Relaxed surfaces of Fe2CoP4As2 (P-1)

Miller indices refer to the conventional cell with roughly a = 5.7 Å, b = 5.7 Å, c = 8.6 Å, alpha = 90.0°, beta = 119.8°, gamma = 90.0°. A slab's termination, or an adsorbate's site, needn't be the most stable one. Unless it was free, the lattice is the bulk crystal's, which may come from another functional.

A (001) slab (8 As, 4 Co, 8 Fe and 16 P atoms), relaxed in r2SCAN:
36
Lattice="5.7092 0 0 0.0032 5.7214 0 0 0 27.4536" pbc="T T F"
As 3.634 0.583 7.198
As 4.949 3.441 7.236
Fe 2.872 4.239 7.738
Co 0.013 1.369 7.759
P 2.084 2.201 7.929
P 0.827 5.046 7.954
P 4.95 2.087 9.646
P 3.602 4.96 9.626
Fe 2.843 2.811 10.031
Fe 0.009 5.708 10.005
P 2.115 0.741 10.446
P 0.738 3.597 10.397
P 4.945 0.715 11.999
P 3.626 3.542 11.975
Co 5.66 4.389 12.285
Fe 2.913 1.483 12.448
As 0.743 2.255 12.946
As 2.095 5.059 12.87
As 4.981 4.93 14.508
As 3.629 2.126 14.583
Fe 2.811 5.702 15.006
Co 0.065 2.796 15.169
P 0.775 0.748 15.454
P 2.098 3.643 15.478
P 3.606 0.723 17.007
P 4.986 3.588 17.057
Fe 0.006 1.477 17.449
Fe 2.881 4.373 17.423
P 2.122 2.225 17.827
P 0.774 5.098 17.807
P 4.897 2.138 19.499
P 3.64 4.984 19.524
Co 5.708 0.094 19.695
Fe 2.852 2.946 19.716
As 0.775 3.744 20.218
As 2.086 0.88 20.255

A (20-3) slab (20 As, 10 Co, 20 Fe and 40 P atoms), relaxed in r2SCAN:
90
Lattice="5.7092 0 0 -0.0265 17.1899 0 0 0 24.9929" pbc="T T F"
As 4.94 3.833 7.203
As 3.602 12.412 7.167
P 3.665 6.78 7.272
P 4.881 15.36 7.303
P 3.646 0.924 7.379
P 4.929 9.515 7.356
Fe 2.897 2.943 7.689
Co 5.62 5.966 7.748
Co 5.67 11.51 7.709
Fe 2.938 14.527 7.728
Fe 5.652 0.132 7.791
P 0.828 2.166 7.841
As 2.091 5.108 7.786
Fe 2.927 8.722 7.778
As 0.769 13.684 7.752
P 0.778 7.975 7.897
P 2.062 10.759 7.9
P 2.073 16.548 7.915
P 4.894 5.21 9.609
P 3.62 13.81 9.601
As 3.614 2.251 9.679
P 3.589 7.986 9.68
As 4.906 10.859 9.695
P 4.934 16.559 9.661
Co 0.061 1.472 10.098
Fe 2.88 4.466 10.072
Fe -0.007 7.253 10.119
Fe 2.772 10.081 10.075
Co 5.652 13.066 10.108
Fe 2.822 15.844 10.105
As 0.754 3.658 10.399
As 2.091 12.247 10.429
P 2.087 0.67 10.508
P 2.101 6.492 10.472
P 0.768 9.287 10.472
P 0.727 15.093 10.483
P 3.614 3.701 12.028
As 4.955 0.706 12.114
P 4.961 6.447 12.06
As 3.565 9.313 12.097
P 4.896 12.285 12.062
P 3.56 15.056 12.073
Co 5.668 2.92 12.499
Fe 2.845 5.717 12.496
Co 0.021 8.513 12.494
Fe 2.877 11.506 12.504
Fe 5.686 14.312 12.496
Fe 2.785 17.117 12.489
As 2.124 2.121 12.896
P 0.728 4.986 12.933
As 0.734 10.728 12.879
P 2.103 13.567 12.92
P 0.766 16.338 12.931
P 2.075 7.732 12.965
P 4.921 2.146 14.521
P 3.588 4.941 14.521
P 3.602 10.763 14.485
P 4.936 13.53 14.51
As 4.935 7.775 14.594
As 3.572 16.376 14.564
Fe 2.917 1.352 14.918
Fe 5.696 4.18 14.874
Fe 2.809 6.968 14.921
Co 5.629 9.961 14.895
Fe 2.841 12.779 14.887
Co 0.011 15.557 14.885
As 0.783 0.575 15.298
P 2.1 3.447 15.313
As 2.075 9.182 15.314
P 0.729 12.064 15.332
P 0.795 6.223 15.384
P 2.042 14.813 15.392
P 3.627 0.674 17.092
P 4.911 3.458 17.096
P 3.589 12.075 17.078
Fe 2.762 2.711 17.214
Co 0.069 5.467 17.245
As 3.598 6.325 17.207
P 4.862 9.267 17.152
Fe 0.037 11.301 17.202
As 4.894 14.939 17.241
Fe 2.792 8.49 17.304
Fe 2.725 14.096 17.265
Co -0.007 17.113 17.284
P 0.76 1.918 17.637
P 2.043 10.509 17.614
P 2.025 4.653 17.721
P 0.781 13.263 17.69
As 0.749 7.6 17.79
As 2.061 16.211 17.826
